Relaxed structures from a DFT study of SiCl4 adsorbed on Si-terminated CoSi2(111)

They can include metastable forms and reference structures, such as a clean host or a free molecule. Learned potentials proposed many of the starting structures, and made any amorphous part.

A slab (Cl4Co36Si73), relaxed in rev-vdW-DF2 with the first 54 atoms held:
113
Lattice="11.3475 0 0 -5.6737 9.8272 0 0 0 30" pbc="T T F"
Si 0 2.184 6
Si 3.783 2.184 6
Si 7.565 2.184 6
Si -1.891 5.46 6
Si 1.891 5.46 6
Si 5.674 5.46 6
Si -3.782 8.735 6
Si 0 8.735 6
Si 3.783 8.735 6
Co 1.891 1.092 6.772
Co 5.674 1.092 6.772
Co 9.456 1.092 6.772
Co 0 4.368 6.772
Co 3.783 4.368 6.772
Co 7.565 4.368 6.772
Co -1.891 7.643 6.772
Co 1.891 7.643 6.772
Co 5.674 7.643 6.772
Si 0 0 7.544
Si 3.783 0 7.544
Si 7.565 0 7.544
Si -1.891 3.276 7.544
Si 1.891 3.276 7.544
Si 5.674 3.276 7.544
Si -3.783 6.552 7.544
Si 0 6.552 7.544
Si 3.783 6.552 7.544
Si 1.891 1.092 9.088
Si 5.674 1.092 9.088
Si 9.456 1.092 9.088
Si 0 4.368 9.088
Si 3.783 4.368 9.088
Si 7.565 4.368 9.088
Si -1.891 7.643 9.088
Si 1.891 7.643 9.088
Si 5.674 7.643 9.088
Co 0 0 9.861
Co 3.783 0 9.861
Co 7.565 0 9.861
Co -1.891 3.276 9.861
Co 1.891 3.276 9.861
Co 5.674 3.276 9.861
Co -3.783 6.552 9.861
Co 0 6.552 9.861
Co 3.783 6.552 9.861
Si 0 2.184 10.633
Si 3.783 2.184 10.633
Si 7.565 2.184 10.633
Si -1.891 5.46 10.633
Si 1.891 5.46 10.633
Si 5.674 5.46 10.633
Si -3.782 8.735 10.633
Si 0 8.735 10.633
Si 3.783 8.735 10.633
Si -1.856 3.254 12.193
Si 1.928 3.254 12.193
Si 5.71 3.255 12.193
Si -3.748 6.531 12.193
Si 0.036 6.531 12.194
Si 3.82 6.531 12.193
Si -5.638 9.805 12.193
Si -1.856 9.806 12.193
Si 1.927 9.806 12.194
Co 0.033 2.163 12.936
Co 3.816 2.164 12.938
Co 7.597 2.164 12.938
Co -1.86 5.441 12.936
Co 1.926 5.441 12.937
Co 5.706 5.44 12.938
Co -3.75 8.716 12.938
Co 0.033 8.717 12.938
Co 3.815 8.716 12.939
Si 1.919 1.076 13.713
Si 5.701 1.076 13.715
Si 9.483 1.076 13.713
Si 0.027 4.351 13.705
Si 3.81 4.351 13.713
Si 7.592 4.351 13.713
Si -1.864 7.628 13.713
Si 1.918 7.628 13.714
Si 5.701 7.627 13.715
Si 0.029 2.165 15.255
Si 3.812 2.166 15.256
Si 7.593 2.166 15.256
Si -1.864 5.444 15.255
Si 1.922 5.443 15.255
Si 5.702 5.443 15.257
Si -3.754 8.718 15.257
Si 0.029 8.719 15.256
Si 3.812 8.718 15.257
Co 1.919 1.075 16.016
Co 5.701 1.076 16.018
Co 9.483 1.075 16.016
Co 0.027 4.351 16.001
Co 3.81 4.351 16.016
Co 7.591 4.351 16.016
Co -1.864 7.628 16.016
Co 1.918 7.628 16.017
Co 5.701 7.627 16.018
Si -1.868 3.264 16.688
Si 1.911 3.263 16.689
Si 5.695 3.263 16.699
Si -3.76 6.538 16.699
Si 0.022 6.537 16.689
Si 3.804 6.538 16.699
Si -5.652 9.815 16.698
Si -1.87 9.814 16.699
Si 1.913 9.814 16.699
Cl 0.001 2.412 19.959
Cl -1.636 5.311 19.964
Cl 1.693 5.279 19.97
Si 0.018 4.332 20.642
Cl 0.014 4.326 22.677

A slab (Cl4Co36Si73), relaxed in rev-vdW-DF2 with the first 54 atoms held:
113
Lattice="11.3475 0 0 -5.6737 9.8272 0 0 0 30" pbc="T T F"
Si 0 2.184 6
Si 3.783 2.184 6
Si 7.565 2.184 6
Si -1.891 5.46 6
Si 1.891 5.46 6
Si 5.674 5.46 6
Si -3.782 8.735 6
Si 0 8.735 6
Si 3.783 8.735 6
Co 1.891 1.092 6.772
Co 5.674 1.092 6.772
Co 9.456 1.092 6.772
Co 0 4.368 6.772
Co 3.783 4.368 6.772
Co 7.565 4.368 6.772
Co -1.891 7.643 6.772
Co 1.891 7.643 6.772
Co 5.674 7.643 6.772
Si 0 0 7.544
Si 3.783 0 7.544
Si 7.565 0 7.544
Si -1.891 3.276 7.544
Si 1.891 3.276 7.544
Si 5.674 3.276 7.544
Si -3.783 6.552 7.544
Si 0 6.552 7.544
Si 3.783 6.552 7.544
Si 1.891 1.092 9.088
Si 5.674 1.092 9.088
Si 9.456 1.092 9.088
Si 0 4.368 9.088
Si 3.783 4.368 9.088
Si 7.565 4.368 9.088
Si -1.891 7.643 9.088
Si 1.891 7.643 9.088
Si 5.674 7.643 9.088
Co 0 0 9.861
Co 3.783 0 9.861
Co 7.565 0 9.861
Co -1.891 3.276 9.861
Co 1.891 3.276 9.861
Co 5.674 3.276 9.861
Co -3.783 6.552 9.861
Co 0 6.552 9.861
Co 3.783 6.552 9.861
Si 0 2.184 10.633
Si 3.783 2.184 10.633
Si 7.565 2.184 10.633
Si -1.891 5.46 10.633
Si 1.891 5.46 10.633
Si 5.674 5.46 10.633
Si -3.782 8.735 10.633
Si 0 8.735 10.633
Si 3.783 8.735 10.633
Si -1.855 3.255 12.193
Si 1.927 3.254 12.193
Si 5.709 3.255 12.193
Si -3.747 6.531 12.193
Si 0.035 6.53 12.193
Si 3.819 6.531 12.193
Si -5.637 9.807 12.193
Si -1.857 9.807 12.193
Si 1.927 9.807 12.193
Co 0.033 2.165 12.938
Co 3.815 2.165 12.938
Co 7.598 2.166 12.938
Co -1.859 5.44 12.938
Co 1.924 5.439 12.937
Co 5.707 5.441 12.938
Co -3.75 8.717 12.938
Co 0.031 8.717 12.936
Co 3.817 8.718 12.937
Si 1.919 1.076 13.715
Si 5.701 1.077 13.713
Si 9.483 1.077 13.713
Si 0.027 4.352 13.713
Si 3.81 4.352 13.714
Si 7.592 4.352 13.715
Si -1.864 7.627 13.713
Si 1.919 7.628 13.705
Si 5.701 7.627 13.714
Si 0.029 2.167 15.257
Si 3.811 2.167 15.257
Si 7.593 2.168 15.256
Si -1.864 5.442 15.256
Si 1.92 5.441 15.255
Si 5.703 5.442 15.256
Si -3.754 8.719 15.257
Si 0.027 8.72 15.255
Si 3.813 8.72 15.255
Co 1.918 1.076 16.018
Co 5.7 1.077 16.016
Co 9.483 1.077 16.016
Co 0.026 4.351 16.016
Co 3.81 4.352 16.016
Co 7.592 4.352 16.018
Co -1.865 7.628 16.015
Co 1.918 7.628 16.001
Co 5.701 7.628 16.016
Si -1.87 3.263 16.699
Si 1.913 3.264 16.699
Si 5.695 3.263 16.699
Si -3.761 6.539 16.699
Si 0.023 6.54 16.688
Si 3.802 6.54 16.689
Si -5.653 9.814 16.699
Si -1.869 9.814 16.698
Si 1.913 9.813 16.688
Cl 1.896 5.719 19.969
Cl 0.22 8.596 19.957
Cl 3.55 8.608 19.969
Si 1.886 7.643 20.643
Cl 1.878 7.647 22.677

A slab (Cl4Co36Si73), relaxed in rev-vdW-DF2 with the first 54 atoms held:
113
Lattice="11.3475 0 0 -5.6737 9.8272 0 0 0 30" pbc="T T F"
Si 0 2.184 6
Si 3.783 2.184 6
Si 7.565 2.184 6
Si -1.891 5.46 6
Si 1.891 5.46 6
Si 5.674 5.46 6
Si -3.782 8.735 6
Si 0 8.735 6
Si 3.783 8.735 6
Co 1.891 1.092 6.772
Co 5.674 1.092 6.772
Co 9.456 1.092 6.772
Co 0 4.368 6.772
Co 3.783 4.368 6.772
Co 7.565 4.368 6.772
Co -1.891 7.643 6.772
Co 1.891 7.643 6.772
Co 5.674 7.643 6.772
Si 0 0 7.544
Si 3.783 0 7.544
Si 7.565 0 7.544
Si -1.891 3.276 7.544
Si 1.891 3.276 7.544
Si 5.674 3.276 7.544
Si -3.783 6.552 7.544
Si 0 6.552 7.544
Si 3.783 6.552 7.544
Si 1.891 1.092 9.088
Si 5.674 1.092 9.088
Si 9.456 1.092 9.088
Si 0 4.368 9.088
Si 3.783 4.368 9.088
Si 7.565 4.368 9.088
Si -1.891 7.643 9.088
Si 1.891 7.643 9.088
Si 5.674 7.643 9.088
Co 0 0 9.861
Co 3.783 0 9.861
Co 7.565 0 9.861
Co -1.891 3.276 9.861
Co 1.891 3.276 9.861
Co 5.674 3.276 9.861
Co -3.783 6.552 9.861
Co 0 6.552 9.861
Co 3.783 6.552 9.861
Si 0 2.184 10.633
Si 3.783 2.184 10.633
Si 7.565 2.184 10.633
Si -1.891 5.46 10.633
Si 1.891 5.46 10.633
Si 5.674 5.46 10.633
Si -3.782 8.735 10.633
Si 0 8.735 10.633
Si 3.783 8.735 10.633
Si -1.854 3.255 12.194
Si 1.928 3.254 12.193
Si 5.71 3.255 12.193
Si -3.746 6.531 12.193
Si 0.036 6.531 12.194
Si 3.819 6.531 12.193
Si -5.636 9.807 12.193
Si -1.856 9.807 12.193
Si 1.928 9.807 12.194
Co 0.034 2.165 12.939
Co 3.816 2.165 12.938
Co 7.598 2.166 12.938
Co -1.859 5.441 12.938
Co 1.924 5.439 12.937
Co 5.707 5.441 12.938
Co -3.749 8.717 12.938
Co 0.032 8.718 12.936
Co 3.817 8.718 12.936
Si 1.919 1.076 13.715
Si 5.702 1.077 13.713
Si 9.484 1.077 13.714
Si 0.028 4.352 13.714
Si 3.811 4.352 13.713
Si 7.593 4.352 13.715
Si -1.863 7.628 13.713
Si 1.919 7.628 13.705
Si 5.702 7.628 13.713
Si 0.03 2.167 15.257
Si 3.812 2.167 15.257
Si 7.595 2.169 15.256
Si -1.863 5.443 15.256
Si 1.921 5.441 15.255
Si 5.704 5.442 15.256
Si -3.753 8.719 15.257
Si 0.028 8.72 15.255
Si 3.814 8.72 15.255
Co 1.919 1.077 16.019
Co 5.701 1.077 16.016
Co 9.484 1.077 16.016
Co 0.027 4.352 16.017
Co 3.811 4.352 16.016
Co 7.593 4.352 16.019
Co -1.864 7.628 16.016
Co 1.919 7.628 16.001
Co 5.702 7.628 16.016
Si -1.869 3.264 16.7
Si 1.914 3.264 16.699
Si 5.696 3.263 16.699
Si -3.76 6.539 16.699
Si 0.024 6.54 16.689
Si 3.804 6.54 16.689
Si -5.652 9.814 16.698
Si -1.868 9.815 16.699
Si 1.914 9.813 16.688
Cl 1.919 5.713 19.967
Cl 0.263 8.602 19.964
Cl 3.593 8.591 19.961
Si 1.926 7.637 20.642
Cl 1.927 7.64 22.677

A slab (Cl4Co36Si73), relaxed in rev-vdW-DF2 with the first 54 atoms held:
113
Lattice="11.3475 0 0 -5.6737 9.8272 0 0 0 30" pbc="T T F"
Si 0 2.184 6
Si 3.783 2.184 6
Si 7.565 2.184 6
Si -1.891 5.46 6
Si 1.891 5.46 6
Si 5.674 5.46 6
Si -3.782 8.735 6
Si 0 8.735 6
Si 3.783 8.735 6
Co 1.891 1.092 6.772
Co 5.674 1.092 6.772
Co 9.456 1.092 6.772
Co 0 4.368 6.772
Co 3.783 4.368 6.772
Co 7.565 4.368 6.772
Co -1.891 7.643 6.772
Co 1.891 7.643 6.772
Co 5.674 7.643 6.772
Si 0 0 7.544
Si 3.783 0 7.544
Si 7.565 0 7.544
Si -1.891 3.276 7.544
Si 1.891 3.276 7.544
Si 5.674 3.276 7.544
Si -3.783 6.552 7.544
Si 0 6.552 7.544
Si 3.783 6.552 7.544
Si 1.891 1.092 9.088
Si 5.674 1.092 9.088
Si 9.456 1.092 9.088
Si 0 4.368 9.088
Si 3.783 4.368 9.088
Si 7.565 4.368 9.088
Si -1.891 7.643 9.088
Si 1.891 7.643 9.088
Si 5.674 7.643 9.088
Co 0 0 9.861
Co 3.783 0 9.861
Co 7.565 0 9.861
Co -1.891 3.276 9.861
Co 1.891 3.276 9.861
Co 5.674 3.276 9.861
Co -3.783 6.552 9.861
Co 0 6.552 9.861
Co 3.783 6.552 9.861
Si 0 2.184 10.633
Si 3.783 2.184 10.633
Si 7.565 2.184 10.633
Si -1.891 5.46 10.633
Si 1.891 5.46 10.633
Si 5.674 5.46 10.633
Si -3.782 8.735 10.633
Si 0 8.735 10.633
Si 3.783 8.735 10.633
Si -1.856 3.255 12.194
Si 1.928 3.256 12.193
Si 5.708 3.255 12.193
Si -3.748 6.533 12.193
Si 0.037 6.532 12.193
Si 3.818 6.531 12.193
Si -5.638 9.806 12.193
Si -1.856 9.807 12.194
Si 1.926 9.805 12.193
Co 0.034 2.164 12.937
Co 3.815 2.165 12.94
Co 7.595 2.164 12.936
Co -1.859 5.444 12.936
Co 1.925 5.442 12.937
Co 5.705 5.442 12.937
Co -3.75 8.717 12.94
Co 0.032 8.717 12.94
Co 3.815 8.715 12.937
Si 1.919 1.076 13.717
Si 5.7 1.076 13.717
Si 9.483 1.076 13.707
Si 0.028 4.353 13.706
Si 3.81 4.352 13.715
Si 7.592 4.353 13.706
Si -1.864 7.629 13.717
Si 1.918 7.628 13.715
Si 5.701 7.628 13.715
Si 0.031 2.166 15.255
Si 3.811 2.168 15.258
Si 7.591 2.166 15.255
Si -1.863 5.447 15.255
Si 1.921 5.445 15.255
Si 5.7 5.445 15.254
Si -3.754 8.72 15.258
Si 0.028 8.72 15.258
Si 3.811 8.717 15.255
Co 1.918 1.077 16.022
Co 5.7 1.077 16.022
Co 9.483 1.075 16.005
Co 0.028 4.354 16.004
Co 3.809 4.353 16.018
Co 7.59 4.354 16.002
Co -1.865 7.628 16.022
Co 1.918 7.628 16.019
Co 5.7 7.628 16.018
Si -1.87 3.264 16.669
Si 1.91 3.266 16.698
Si 5.697 3.266 16.697
Si -3.762 6.537 16.697
Si 0.022 6.537 16.698
Si 3.804 6.54 16.7
Si -5.655 9.816 16.698
Si -1.87 9.815 16.703
Si 1.915 9.816 16.698
Cl -0.24 2.36 20.033
Cl 7.78 2.357 20.002
Cl -1.903 5.242 19.991
Si -1.911 3.326 20.689
Cl -1.929 3.345 22.723

A slab (Cl4Co36Si73), relaxed in rev-vdW-DF2 with the first 54 atoms held:
113
Lattice="11.3475 0 0 -5.6737 9.8272 0 0 0 30" pbc="T T F"
Si 0 2.184 6
Si 3.783 2.184 6
Si 7.565 2.184 6
Si -1.891 5.46 6
Si 1.891 5.46 6
Si 5.674 5.46 6
Si -3.782 8.735 6
Si 0 8.735 6
Si 3.783 8.735 6
Co 1.891 1.092 6.772
Co 5.674 1.092 6.772
Co 9.456 1.092 6.772
Co 0 4.368 6.772
Co 3.783 4.368 6.772
Co 7.565 4.368 6.772
Co -1.891 7.643 6.772
Co 1.891 7.643 6.772
Co 5.674 7.643 6.772
Si 0 0 7.544
Si 3.783 0 7.544
Si 7.565 0 7.544
Si -1.891 3.276 7.544
Si 1.891 3.276 7.544
Si 5.674 3.276 7.544
Si -3.783 6.552 7.544
Si 0 6.552 7.544
Si 3.783 6.552 7.544
Si 1.891 1.092 9.088
Si 5.674 1.092 9.088
Si 9.456 1.092 9.088
Si 0 4.368 9.088
Si 3.783 4.368 9.088
Si 7.565 4.368 9.088
Si -1.891 7.643 9.088
Si 1.891 7.643 9.088
Si 5.674 7.643 9.088
Co 0 0 9.861
Co 3.783 0 9.861
Co 7.565 0 9.861
Co -1.891 3.276 9.861
Co 1.891 3.276 9.861
Co 5.674 3.276 9.861
Co -3.783 6.552 9.861
Co 0 6.552 9.861
Co 3.783 6.552 9.861
Si 0 2.184 10.633
Si 3.783 2.184 10.633
Si 7.565 2.184 10.633
Si -1.891 5.46 10.633
Si 1.891 5.46 10.633
Si 5.674 5.46 10.633
Si -3.782 8.735 10.633
Si 0 8.735 10.633
Si 3.783 8.735 10.633
Si -1.854 3.255 12.193
Si 1.928 3.255 12.193
Si 5.71 3.255 12.193
Si -3.746 6.531 12.193
Si 0.038 6.531 12.193
Si 3.818 6.531 12.193
Si -5.637 9.806 12.193
Si -1.855 9.806 12.194
Si 1.928 9.805 12.193
Co 0.034 2.164 12.938
Co 3.815 2.164 12.938
Co 7.598 2.163 12.936
Co -1.856 5.442 12.936
Co 1.925 5.441 12.938
Co 5.706 5.441 12.936
Co -3.749 8.717 12.938
Co 0.033 8.716 12.938
Co 3.816 8.716 12.938
Si 1.919 1.076 13.715
Si 5.701 1.076 13.714
Si 9.485 1.076 13.713
Si 0.028 4.351 13.713
Si 3.81 4.351 13.713
Si 7.593 4.352 13.705
Si -1.863 7.628 13.713
Si 1.919 7.627 13.715
Si 5.702 7.628 13.713
Si 0.031 2.166 15.256
Si 3.811 2.167 15.256
Si 7.595 2.165 15.255
Si -1.86 5.444 15.255
Si 1.921 5.443 15.257
Si 5.702 5.444 15.255
Si -3.753 8.72 15.256
Si 0.03 8.718 15.257
Si 3.812 8.718 15.257
Co 1.919 1.076 16.018
Co 5.701 1.076 16.016
Co 9.485 1.075 16.016
Co 0.029 4.352 16.016
Co 3.81 4.352 16.016
Co 7.593 4.352 16.001
Co -1.863 7.628 16.016
Co 1.919 7.628 16.018
Co 5.702 7.628 16.016
Si -1.87 3.264 16.688
Si 1.914 3.263 16.699
Si 5.698 3.264 16.689
Si -3.76 6.537 16.688
Si 0.022 6.538 16.698
Si 3.805 6.538 16.699
Si -5.651 9.814 16.699
Si -1.869 9.815 16.699
Si 1.914 9.815 16.698
Cl 7.606 2.424 19.959
Cl -2.073 5.305 19.957
Cl 5.945 5.31 19.966
Si 7.611 4.346 20.639
Cl 7.617 4.343 22.674
